Relaxed structures from a DFT study of gaseous PbOF2; name: difluorooxolead

They can include metastable forms and fragments. An ion may have rearranged or come apart. Learned potentials proposed many of the starting structures.

The neutral form of PbOF2 (2 F, 1 O and 1 Pb atoms, singlet), relaxed in ωB97X-D3(BJ):
4
pbc="F F F"
Pb 0.058 -0.135 -0.157
O 0.57 -1.283 -1.572
F -0.125 1.841 -0.003
F -0.504 -0.423 1.732

The cation of PbOF2 (2 F, 1 O and 1 Pb atoms, charge +1, doublet), relaxed in ωB97X-D3(BJ):
4
pbc="F F F"
Pb 0.044 0.044 0.008
O 1.382 1.535 0.132
F -0.031 -1.522 1.142
F -1.395 -0.057 -1.282

The anion of PbOF2 (2 F, 1 O and 1 Pb atoms, charge -1, doublet), relaxed in ωB97X-D3(BJ):
4
pbc="F F F"
Pb 0.789 0.019 0.193
O 0.112 -1.164 -1.505
F -0.25 1.804 -0.28
F -0.651 -0.658 1.592
